Relaxed surfaces of Mn3Ta2O8 (I41/a)

Miller indices refer to the conventional cell with roughly a = 11.3 Å, c = 9.8 Å. A slab's termination, or an adsorbate's site, needn't be the most stable one. Unless it was free, the lattice is the bulk crystal's, which may come from another functional.

A (121) slab (36 Mn, 96 O and 24 Ta atoms), relaxed in r2SCAN:
156
Lattice="9.3317 0 0 1.6174 14.8167 0 0 0 29.3719" pbc="T T F"
O 8.224 0.327 8.078
Mn 6.928 3.634 8.07
O 4.962 4.226 8.134
O 7.651 5.352 8.342
O 3.28 10.313 8.266
O 10.202 8.844 8.438
Mn 4.584 6.11 8.631
Mn 8.437 9.513 8.612
O 6.498 9.747 8.906
O 3.402 14.432 8.902
Mn 6.455 0.173 8.991
Mn 3.07 12.159 8.978
O 6.188 2.22 9.189
O 3.014 7.108 9.157
Ta 2.471 9.04 9.33
Ta 9.352 0.362 9.531
O 8.683 11.274 9.566
O 6.471 14.046 9.64
Ta 4.402 3.19 9.705
O 5.957 6.968 9.814
O 9.468 2.236 9.885
O 3.005 4.482 9.921
O 3.494 1.58 9.978
O 9.76 5.965 10.015
Ta 7.899 6.231 9.959
Mn 6.784 12.013 10.008
O 1.44 13.141 9.95
O 8.112 8.156 10.351
Ta 6.031 8.893 10.513
O 1.86 10.506 10.485
O 4.449 12.527 10.482
Ta 4.7 14.468 10.454
O 4.192 9.146 10.633
O 7.709 0.397 10.737
Mn 7.438 2.477 10.912
Ta 2.2 6.043 10.852
Ta 9.859 11.809 10.955
O 1.379 0.333 11.305
O 5.227 3.607 11.294
O 1.836 7.911 11.262
O 7.493 5.229 11.508
O 6.355 10.594 11.472
Mn 1.203 2.622 11.604
O 8.254 12.669 11.731
Mn 9.401 8.558 11.866
Mn 4.218 11.077 11.891
O 3.771 6.252 12.026
Mn 7.924 14.547 12.171
O 1.406 4.945 12.268
O 5.426 14.542 12.307
Mn 5.55 5.43 12.369
O 6.191 8.113 12.407
O 9.458 10.444 12.513
O 8.675 2.752 12.574
O 1.841 12.344 12.572
O 6.187 1.62 12.884
Mn 2.118 14.295 12.857
Mn 3.546 8.025 13.001
Mn 4.314 2.321 13.051
Mn 8.797 4.912 13.072
Mn 7.46 11.344 13.059
O 3.06 9.948 13.176
O 2.277 2.39 13.289
O 8.665 7.711 13.505
O 4.968 12.062 13.622
O 9.679 14.695 13.701
Ta 1.592 10.909 13.91
O 4.552 4.155 13.974
Ta 7.707 1.908 14.057
Mn 2.538 5.001 14.105
Ta 6.729 8.155 14.244
Ta 5.226 13.825 14.236
O 6.334 6.192 14.327
O 7.167 13.72 14.275
O 3.366 14.566 14.434
O 2.305 7.131 14.46
O 7.03 10.093 14.525
O 7.185 3.602 14.689
O 9.391 12.037 14.692
O 3.877 1.07 14.947
O 9.544 5.546 14.853
O 4.937 8.508 14.917
Ta 2.018 1.813 15.145
O 9.408 1.918 15.105
Ta 9.845 7.484 15.133
O 10.24 9.448 15.05
Mn 4.708 10.639 15.272
Ta 8.868 13.731 15.326
O 2.692 11.483 15.402
Ta 5.65 4.73 15.468
O 6.894 0.944 15.679
O 2.278 3.576 15.753
O 7.909 7.929 15.872
O 4.966 13.244 16.09
O 4.181 5.692 16.199
Mn 9.111 4.293 16.317
Mn 7.781 10.724 16.306
Mn 2.928 13.316 16.328
Mn 3.698 7.615 16.379
Mn 5.124 1.343 16.525
O 10.389 14.021 16.496
O 5.398 3.295 16.805
O 7.899 12.885 16.807
O 7.113 5.197 16.866
O 1.051 7.526 16.971
Mn 1.695 10.211 17.007
O 1.815 1.099 17.074
O 5.839 10.69 17.109
Mn 8.654 1.093 17.212
O 3.472 9.388 17.355
Mn 3.027 4.559 17.484
Mn 7.174 7.083 17.512
O 8.317 2.97 17.644
Mn 6.039 13.016 17.777
O 0.889 5.043 17.899
O 9.085 10.408 17.871
O 4.243 0.488 18.075
O 5.407 7.729 18.116
O 2.022 12.032 18.083
Ta 6.714 3.829 18.422
Ta 5.044 9.598 18.526
Mn 9.131 13.163 18.472
O 7.247 0.426 18.643
O 3.05 6.495 18.742
Ta 2.54 1.173 18.928
O 2.794 3.115 18.898
O 5.377 5.13 18.894
Ta 1.211 6.742 18.86
O 8.463 7.48 19.027
O 5.8 2.497 19.426
Mn 0.464 3.638 19.38
Ta 8.677 9.406 19.42
O 6.816 9.671 19.364
O 3.745 14.064 19.407
O 4.246 11.164 19.454
O 7.106 13.403 19.495
O 1.285 8.664 19.568
O 0.769 1.599 19.739
Ta 2.844 12.449 19.673
Ta 5.603 0.462 19.849
O 7.886 4.363 19.813
Ta 4.771 6.602 20.046
O 4.229 8.534 20.221
O 10.385 13.418 20.189
Mn 8.502 0.65 20.387
Mn 4.175 3.487 20.398
O 3.84 1.208 20.478
O 0.744 5.872 20.462
Mn 2.656 9.525 20.748
Mn 8.137 6.124 20.764
O 6.373 6.796 20.936
O 8.927 10.285 21.036
O 3.959 5.332 21.113
O 2.283 11.41 21.242
O 6.733 0.497 21.301
Mn 9.648 12.004 21.307
